Relaxed structures from a DFT study of Si on Al's site at the 1/2⟨110⟩ 60° dislocation in Al (Fm-3m)

They can include metastable forms and reference structures, such as a clean host or a free molecule. Learned potentials proposed many of the starting structures, and made any amorphous part.

The defect in the dipole's cell (Al629Si), relaxed in PBEsol with the first 423 atoms held:
630
Lattice="43.3893 0 -0.7098 1.2841 27.7781 0.7352 0 0 8.5178" pbc="T T T"
Al 25.912 0.876 -0.267
Al 20.826 1.059 -0.305
Al 42.283 10.453 -0.291
Al 39.009 12.646 -0.262
Al 30.989 0.85 -0.162
Al 27.617 3.15 -0.191
Al 22.583 3.271 -0.233
Al 24.313 5.518 -0.17
Al 40.767 8.048 -0.192
Al 37.442 10.248 -0.186
Al 36.067 0.99 -0.058
Al 32.639 3.179 -0.118
Al 37.671 3.33 -0.068
Al 29.294 5.449 -0.14
Al 34.268 5.519 -0.109
Al 39.254 5.678 -0.104
Al 35.867 7.873 -0.133
Al 41.154 1.187 -0.003
Al 42.734 3.523 -0.03
Al 2.209 8.272 0.344
Al 3.698 10.674 0.251
Al 0.896 5.864 0.652
Al 35.736 26.431 0.666
Al 2.873 1.386 0.794
Al 4.491 3.717 0.83
Al 39.265 24.295 0.781
Al 44.328 24.488 0.819
Al 40.845 26.63 0.753
Al 41.233 19.77 0.943
Al 42.745 22.14 0.854
Al 8.019 1.49 0.991
Al 42.991 15.171 1.014
Al 39.718 17.365 1.043
Al 23.372 0.953 1.127
Al 18.273 1.177 1.109
Al 13.153 1.408 1.09
Al 9.747 3.768 1.118
Al 6.125 5.994 1.135
Al 41.42 12.756 1.096
Al 28.449 0.841 1.194
Al 25.104 3.194 1.203
Al 20.053 3.373 1.179
Al 14.944 3.61 1.175
Al 21.814 5.596 1.242
Al 43.195 8.152 1.166
Al 39.868 10.345 1.187
Al 33.527 0.907 1.316
Al 30.129 3.143 1.265
Al 35.153 3.246 1.332
Al 26.805 5.466 1.262
Al 31.78 5.468 1.298
Al 36.758 5.592 1.316
Al 16.768 5.804 1.251
Al 41.759 5.77 1.322
Al 11.492 6.012 1.274
Al 18.676 8.045 1.302
Al 38.322 7.954 1.264
Al 13.914 8.303 1.338
Al 38.609 1.086 1.392
Al 40.196 3.424 1.367
Al 9.278 8.399 1.398
Al 15.6 10.571 1.396
Al 10.841 10.766 1.463
Al 12.485 13.056 1.479
Al 14.131 15.335 1.505
Al 9.285 15.421 1.545
Al 15.8 17.611 1.541
Al 2.543 26.828 1.519
Al 4.59 8.361 1.597
Al 6.091 10.733 1.584
Al 7.673 13.087 1.55
Al 4.438 15.35 1.617
Al 1.169 17.57 1.647
Al 6.042 17.709 1.586
Al 10.927 17.733 1.557
Al 2.744 19.945 1.594
Al 12.593 20.028 1.586
Al 7.667 20.05 1.58
Al 4.342 22.299 1.57
Al 14.298 22.302 1.631
Al 9.317 22.37 1.6
Al 5.97 24.639 1.578
Al 7.621 26.969 1.622
Al 2.851 12.971 1.67
Al 16.026 24.549 1.694
Al 10.992 24.67 1.651
Al 12.698 26.944 1.728
Al 1.298 10.569 1.763
Al 17.784 26.762 1.766
Al 1.9 3.621 2.147
Al 38.295 26.529 2.14
Al 0.314 1.288 2.159
Al 3.465 5.945 2.217
Al 36.709 24.197 2.152
Al 41.802 24.394 2.223
Al 43.389 26.731 2.198
Al 5.437 1.463 2.298
Al 43.678 19.864 2.326
Al 40.24 22.048 2.268
Al 7.12 3.751 2.441
Al 43.83 12.869 2.449
Al 42.132 17.473 2.403
Al 20.826 1.059 2.534
Al 15.714 1.298 2.523
Al 10.59 1.477 2.476
Al 42.283 10.453 2.548
Al 40.58 15.061 2.495
Al 25.912 0.876 2.572
Al 27.617 3.15 2.649
Al 22.583 3.271 2.606
Al 17.508 3.488 2.596
Al 12.357 3.721 2.583
Al 40.767 8.048 2.648
Al 39.009 12.646 2.577
Al 30.989 0.85 2.677
Al 32.639 3.179 2.722
Al 29.294 5.449 2.7
Al 24.312 5.518 2.669
Al 34.268 5.519 2.73
Al 19.304 5.694 2.663
Al 39.254 5.678 2.736
Al 14.176 5.92 2.684
Al 8.78 6.023 2.666
Al 35.867 7.873 2.706
Al 16.274 8.166 2.736
Al 37.442 10.248 2.653
Al 36.067 0.99 2.781
Al 41.154 1.187 2.837
Al 37.671 3.33 2.771
Al 42.734 3.523 2.809
Al 11.592 8.408 2.785
Al 17.988 10.436 2.791
Al 13.221 10.698 2.846
Al 6.946 8.365 2.88
Al 8.466 10.761 2.934
Al 14.886 12.964 2.875
Al 10.078 13.096 2.929
Al 16.541 15.235 2.907
Al 11.711 15.399 2.942
Al 5.264 13.044 3.023
Al 6.861 15.402 2.995
Al 3.602 17.651 3.031
Al 8.484 17.739 2.988
Al 13.367 17.689 2.969
Al 5.204 20.01 3.003
Al 15.051 19.967 3.008
Al 10.131 20.057 3.002
Al 1.852 22.226 2.984
Al 6.83 22.35 3.002
Al 11.806 22.353 3.037
Al 3.457 24.572 2.968
Al 8.481 24.676 3.034
Al 5.082 26.911 2.983
Al 3.698 10.674 3.091
Al 2.017 15.271 3.087
Al 16.796 22.224 3.058
Al 18.557 24.448 3.121
Al 13.506 24.626 3.097
Al 10.161 26.978 3.105
Al 2.209 8.272 3.184
Al 20.337 26.644 3.191
Al 15.237 26.868 3.173
Al 0.896 5.864 3.491
Al 35.736 26.431 3.505
Al 2.873 1.386 3.633
Al 39.265 24.295 3.62
Al 40.845 26.63 3.592
Al 4.491 3.717 3.669
Al 42.745 22.14 3.694
Al 44.328 24.488 3.658
Al 8.019 1.49 3.83
Al 41.233 19.77 3.782
Al 18.273 1.177 3.948
Al 13.153 1.408 3.929
Al 41.42 12.756 3.935
Al 42.991 15.171 3.853
Al 39.718 17.365 3.882
Al 28.449 0.841 4.033
Al 23.372 0.953 3.966
Al 25.104 3.194 4.042
Al 20.053 3.373 4.018
Al 14.944 3.61 4.014
Al 9.747 3.768 3.958
Al 6.125 5.994 3.974
Al 43.195 8.152 4.005
Al 39.868 10.345 4.027
Al 30.129 3.143 4.105
Al 26.805 5.466 4.102
Al 31.78 5.468 4.137
Al 21.814 5.596 4.082
Al 16.768 5.804 4.09
Al 11.492 6.012 4.114
Al 18.676 8.045 4.142
Al 38.322 7.954 4.104
Al 33.527 0.907 4.155
Al 38.609 1.086 4.231
Al 35.153 3.246 4.171
Al 40.196 3.424 4.206
Al 36.758 5.592 4.155
Al 41.759 5.77 4.161
Al 13.914 8.303 4.177
Al 9.278 8.399 4.238
Al 15.6 10.571 4.235
Al 10.841 10.766 4.302
Al 12.485 13.056 4.318
Al 14.131 15.335 4.344
Al 4.59 8.361 4.436
Al 6.091 10.733 4.423
Al 7.673 13.087 4.389
Al 9.285 15.421 4.384
Al 15.8 17.611 4.38
Al 6.042 17.709 4.425
Al 10.927 17.733 4.397
Al 2.744 19.945 4.433
Al 12.593 20.028 4.425
Al 7.667 20.05 4.419
Al 4.342 22.299 4.409
Al 9.317 22.37 4.44
Al 5.97 24.639 4.417
Al 2.543 26.828 4.358
Al 2.851 12.971 4.509
Al 4.438 15.35 4.456
Al 1.169 17.57 4.487
Al 14.298 22.302 4.47
Al 16.026 24.549 4.533
Al 10.992 24.67 4.49
Al 7.621 26.969 4.461
Al 1.298 10.569 4.602
Al 17.784 26.762 4.605
Al 12.698 26.944 4.567
Al 0.314 1.288 4.998
Al 1.9 3.621 4.986
Al 36.709 24.197 4.991
Al 38.295 26.529 4.98
Al 43.389 26.731 5.037
Al 5.437 1.463 5.137
Al 3.465 5.945 5.056
Al 40.24 22.048 5.107
Al 41.802 24.394 5.062
Al 42.132 17.473 5.243
Al 43.678 19.864 5.165
Al 10.59 1.477 5.316
Al 7.12 3.751 5.281
Al 43.83 12.869 5.289
Al 40.58 15.061 5.334
Al 25.912 0.876 5.411
Al 20.826 1.059 5.374
Al 15.714 1.298 5.362
Al 22.583 3.271 5.445
Al 17.508 3.488 5.436
Al 12.357 3.721 5.422
Al 42.283 10.453 5.387
Al 39.009 12.646 5.417
Al 30.989 0.85 5.516
Al 27.617 3.15 5.488
Al 29.294 5.449 5.539
Al 24.312 5.518 5.508
Al 19.304 5.694 5.502
Al 14.176 5.92 5.523
Al 8.78 6.023 5.506
Al 35.867 7.873 5.545
Al 40.767 8.048 5.487
Al 37.442 10.248 5.493
Al 36.067 0.99 5.62
Al 32.639 3.179 5.561
Al 37.671 3.33 5.61
Al 42.734 3.523 5.648
Al 34.268 5.519 5.57
Al 39.254 5.678 5.575
Al 16.274 8.166 5.576
Al 11.592 8.408 5.624
Al 17.988 10.436 5.63
Al 41.154 1.187 5.676
Al 6.946 8.365 5.72
Al 13.221 10.698 5.685
Al 14.886 12.964 5.714
Al 16.541 15.235 5.746
Al 8.466 10.761 5.773
Al 10.078 13.096 5.768
Al 6.861 15.402 5.835
Al 11.711 15.399 5.781
Al 8.484 17.739 5.827
Al 13.367 17.689 5.809
Al 5.204 20.01 5.842
Al 15.051 19.967 5.847
Al 10.131 20.057 5.841
Al 1.852 22.226 5.823
Al 6.83 22.35 5.841
Al 3.457 24.572 5.807
Al 5.082 26.911 5.823
Al 3.698 10.674 5.93
Al 5.264 13.044 5.863
Al 2.017 15.271 5.926
Al 3.602 17.651 5.871
Al 16.796 22.224 5.897
Al 11.806 22.353 5.877
Al 13.506 24.626 5.936
Al 8.481 24.676 5.873
Al 10.161 26.978 5.945
Al 2.209 8.272 6.023
Al 18.557 24.448 5.96
Al 20.337 26.644 6.031
Al 15.237 26.868 6.012
Al 0.896 5.864 6.33
Al 35.736 26.431 6.344
Al 40.845 26.63 6.432
Al 2.873 1.386 6.472
Al 4.491 3.717 6.508
Al 42.745 22.14 6.533
Al 39.265 24.295 6.459
Al 44.328 24.488 6.497
Al 41.233 19.77 6.622
Al 8.019 1.49 6.669
Al 42.991 15.171 6.692
Al 39.718 17.365 6.722
Al 23.372 0.953 6.806
Al 18.273 1.177 6.787
Al 13.153 1.408 6.769
Al 9.747 3.768 6.797
Al 6.125 5.994 6.814
Al 43.195 8.152 6.845
Al 41.42 12.756 6.775
Al 28.449 0.841 6.873
Al 30.129 3.143 6.944
Al 25.104 3.194 6.882
Al 20.053 3.373 6.858
Al 14.944 3.61 6.853
Al 26.805 5.466 6.941
Al 21.814 5.596 6.921
Al 16.768 5.804 6.929
Al 38.322 7.954 6.943
Al 39.868 10.345 6.866
Al 33.527 0.907 6.995
Al 35.153 3.246 7.01
Al 40.196 3.424 7.046
Al 31.78 5.468 6.976
Al 36.758 5.592 6.995
Al 41.759 5.77 7
Al 11.493 6.012 6.953
Al 18.676 8.045 6.981
Al 13.914 8.303 7.016
Al 38.609 1.086 7.071
Al 9.278 8.399 7.077
Al 15.6 10.571 7.074
Al 10.841 10.766 7.142
Al 7.673 13.087 7.228
Al 12.485 13.056 7.157
Al 14.131 15.335 7.183
Al 9.285 15.421 7.223
Al 15.8 17.611 7.219
Al 10.927 17.733 7.236
Al 4.342 22.299 7.248
Al 2.543 26.828 7.197
Al 4.59 8.361 7.275
Al 6.091 10.733 7.262
Al 2.851 12.971 7.348
Al 4.438 15.35 7.295
Al 1.169 17.57 7.326
Al 6.042 17.709 7.265
Al 2.744 19.945 7.273
Al 12.593 20.028 7.264
Al 7.667 20.05 7.258
Al 14.298 22.302 7.31
Al 9.317 22.37 7.279
Al 5.97 24.639 7.256
Al 10.992 24.67 7.33
Al 7.621 26.969 7.301
Al 1.298 10.569 7.442
Al 16.026 24.549 7.372
Al 17.784 26.762 7.445
Al 12.698 26.944 7.406
Al 0.314 1.288 7.838
Al 1.9 3.621 7.826
Al 36.709 24.197 7.831
Al 38.295 26.529 7.819
Al 3.465 5.945 7.895
Al 40.24 22.048 7.947
Al 41.802 24.394 7.901
Al 43.389 26.731 7.876
Al 5.437 1.463 7.977
Al 43.678 19.864 8.005
Al 7.12 3.751 8.12
Al 43.83 12.869 8.128
Al 42.132 17.473 8.082
Al 15.714 1.298 8.202
Al 10.59 1.477 8.155
Al 40.58 15.061 8.174
Al 17.508 3.488 8.275
Al 12.357 3.721 8.262
Al 19.304 5.694 8.341
Al 8.78 6.023 8.345
Al 14.176 5.92 8.362
Al 16.274 8.166 8.415
Al 11.592 8.408 8.464
Al 17.988 10.436 8.47
Al 13.221 10.698 8.524
Al 6.946 8.365 8.559
Al 8.466 10.761 8.613
Al 14.886 12.964 8.553
Al 10.078 13.096 8.607
Al 16.541 15.235 8.586
Al 11.711 15.399 8.621
Al 13.367 17.689 8.648
Al 3.457 24.572 8.647
Al 5.264 13.044 8.702
Al 6.861 15.402 8.674
Al 3.602 17.651 8.71
Al 8.484 17.739 8.667
Al 5.204 20.01 8.681
Al 15.051 19.967 8.687
Al 10.131 20.057 8.68
Al 1.852 22.226 8.663
Al 16.796 22.224 8.737
Al 6.83 22.35 8.681
Al 11.806 22.353 8.716
Al 8.481 24.676 8.713
Al 5.082 26.911 8.662
Al 2.017 15.271 8.766
Al 18.557 24.448 8.8
Al 13.506 24.626 8.776
Al 10.161 26.978 8.784
Al 20.337 26.644 8.87
Al 15.237 26.868 8.852
Al 34.169 12.472 -0.154
Al 26.018 7.793 -0.125
Al 30.943 7.771 -0.118
Al 21.11 7.94 -0.125
Al 27.683 10.088 -0.096
Al 32.568 10.111 -0.124
Al 22.812 10.212 -0.08
Al 29.321 12.405 -0.083
Al 30.927 14.74 -0.086
Al 24.483 12.49 -0.044
Al 26.134 14.775 -0.016
Al 29.326 19.412 0.063
Al 27.122 21.789 0.185
Al 32.487 21.824 0.326
Al 28.861 24.047 0.341
Al 23.67 24.208 0.287
Al 25.459 26.41 0.371
Al 30.59 26.326 0.468
Al 34.118 24.1 0.631
Al 37.714 21.954 0.81
Al 38.17 14.949 1.142
Al 36.399 19.547 1.116
Al 36.592 12.548 1.214
Al 34.906 17.145 1.209
Al 28.48 7.764 1.299
Al 33.406 7.81 1.298
Al 23.56 7.855 1.292
Al 25.244 10.134 1.331
Al 30.126 10.083 1.312
Al 35.008 10.169 1.269
Al 31.745 12.421 1.306
Al 33.341 14.78 1.278
Al 20.392 10.315 1.353
Al 26.9 12.427 1.357
Al 22.072 12.587 1.394
Al 17.28 12.84 1.433
Al 28.525 14.739 1.369
Al 23.732 14.858 1.424
Al 25.412 17.117 1.446
Al 30.112 17.062 1.359
Al 31.658 19.453 1.418
Al 18.942 15.113 1.469
Al 20.63 17.385 1.509
Al 27.028 19.39 1.512
Al 22.346 19.653 1.564
Al 17.504 19.881 1.587
Al 29.833 21.793 1.634
Al 24.438 21.895 1.616
Al 19.308 22.126 1.638
Al 26.256 24.092 1.718
Al 21.105 24.332 1.704
Al 28.02 26.34 1.823
Al 22.897 26.522 1.778
Al 31.49 24.066 1.857
Al 33.171 26.355 2.002
Al 35.146 21.873 2.087
Al 38.804 19.665 2.424
Al 37.309 17.249 2.538
Al 35.757 14.849 2.632
Al 26.018 7.793 2.714
Al 30.943 7.771 2.72
Al 21.11 7.941 2.714
Al 27.683 10.091 2.743
Al 32.568 10.112 2.715
Al 34.171 12.471 2.685
Al 32.504 17.089 2.714
Al 34.014 19.458 2.703
Al 22.812 10.212 2.759
Al 29.322 12.406 2.754
Al 24.482 12.489 2.795
Al 19.673 12.709 2.832
Al 30.929 14.74 2.75
Al 26.13 14.769 2.821
Al 27.768 17.05 2.833
Al 21.337 14.981 2.867
Al 23.023 17.248 2.9
Al 18.223 17.507 2.948
Al 29.329 19.416 2.9
Al 24.706 19.515 2.963
Al 19.94 19.775 2.998
Al 27.121 21.795 3.023
Al 21.844 22.015 3.05
Al 23.669 24.208 3.126
Al 32.483 21.824 3.164
Al 28.863 24.047 3.181
Al 25.459 26.409 3.211
Al 30.591 26.327 3.308
Al 34.119 24.1 3.471
Al 37.714 21.953 3.649
Al 38.169 14.95 3.981
Al 34.904 17.145 4.05
Al 36.398 19.546 3.955
Al 28.48 7.764 4.138
Al 33.405 7.81 4.137
Al 23.56 7.854 4.132
Al 35.007 10.169 4.109
Al 31.747 12.423 4.145
Al 36.593 12.548 4.054
Al 33.341 14.778 4.118
Al 25.244 10.133 4.17
Al 30.126 10.084 4.152
Al 20.392 10.315 4.192
Al 26.9 12.424 4.197
Al 22.072 12.586 4.232
Al 28.531 14.728 4.211
Al 30.135 17.06 4.208
Al 17.28 12.84 4.272
Al 23.73 14.858 4.266
Al 18.942 15.113 4.308
Al 25.396 17.122 4.294
Al 20.631 17.385 4.348
Al 31.657 19.453 4.259
Al 27.024 19.401 4.356
Al 22.347 19.654 4.404
Al 17.504 19.88 4.426
Al 29.829 21.793 4.475
Al 24.432 21.896 4.457
Al 19.308 22.126 4.478
Al 21.104 24.333 4.543
Al 26.257 24.089 4.558
Al 22.898 26.522 4.617
Al 31.49 24.066 4.697
Al 28.02 26.34 4.664
Al 33.171 26.354 4.841
Al 35.146 21.872 4.926
Al 38.804 19.665 5.264
Al 37.309 17.249 5.377
Al 34.171 12.471 5.524
Al 35.756 14.849 5.471
Al 34.015 19.456 5.542
Al 26.018 7.794 5.553
Al 30.943 7.771 5.56
Al 21.11 7.941 5.554
Al 27.683 10.091 5.583
Al 32.568 10.112 5.554
Al 22.812 10.211 5.599
Al 29.322 12.405 5.598
Al 24.482 12.489 5.635
Al 30.931 14.739 5.593
Al 32.505 17.089 5.563
Al 19.673 12.709 5.671
Al 26.131 14.769 5.662
Al 21.337 14.982 5.707
Al 27.77 17.049 5.682
Al 23.023 17.248 5.746
Al 29.33 19.416 5.745
Al 18.223 17.507 5.786
Al 24.712 19.514 5.807
Al 19.94 19.775 5.838
Al 27.114 21.786 5.87
Al 21.845 22.016 5.889
Al 32.485 21.824 6.003
Al 28.859 24.044 6.02
Al 23.669 24.208 5.966
Al 30.588 26.326 6.147
Al 25.46 26.409 6.05
Al 34.119 24.099 6.31
Al 37.714 21.953 6.488
Al 38.17 14.949 6.821
Al 36.398 19.547 6.794
Al 35.008 10.169 6.948
Al 36.592 12.548 6.893
Al 34.906 17.145 6.89
Al 28.48 7.764 6.978
Al 33.406 7.81 6.976
Al 23.56 7.854 6.971
Al 25.244 10.134 7.009
Al 30.127 10.083 6.992
Al 20.392 10.315 7.032
Al 26.9 12.426 7.039
Al 31.746 12.422 6.985
Al 33.341 14.779 6.958
Al 22.072 12.587 7.071
Al 17.28 12.84 7.111
Al 28.526 14.737 7.056
Al 23.731 14.859 7.106
Al 18.942 15.114 7.147
Al 25.41 17.113 7.14
Al 30.115 17.064 7.059
Al 31.658 19.455 7.099
Al 20.63 17.385 7.188
Al 27.034 19.37 7.203
Al 22.347 19.651 7.243
Al 17.503 19.88 7.265
Al 29.834 21.792 7.314
Al 24.438 21.896 7.296
Al 19.308 22.126 7.317
Al 26.256 24.093 7.398
Al 21.104 24.332 7.383
Al 31.49 24.066 7.537
Al 28.02 26.341 7.502
Al 22.897 26.522 7.456
Al 33.172 26.355 7.68
Al 35.148 21.873 7.765
Al 38.804 19.665 8.103
Al 37.31 17.249 8.216
Al 35.757 14.849 8.31
Al 32.503 17.091 8.398
Al 34.016 19.457 8.382
Al 19.673 12.708 8.51
Al 21.336 14.981 8.546
Si 27.761 17.026 8.518
Al 23.023 17.246 8.582
Al 18.223 17.507 8.626
Al 24.711 19.512 8.641
Al 19.939 19.775 8.677
Al 21.846 22.015 8.728
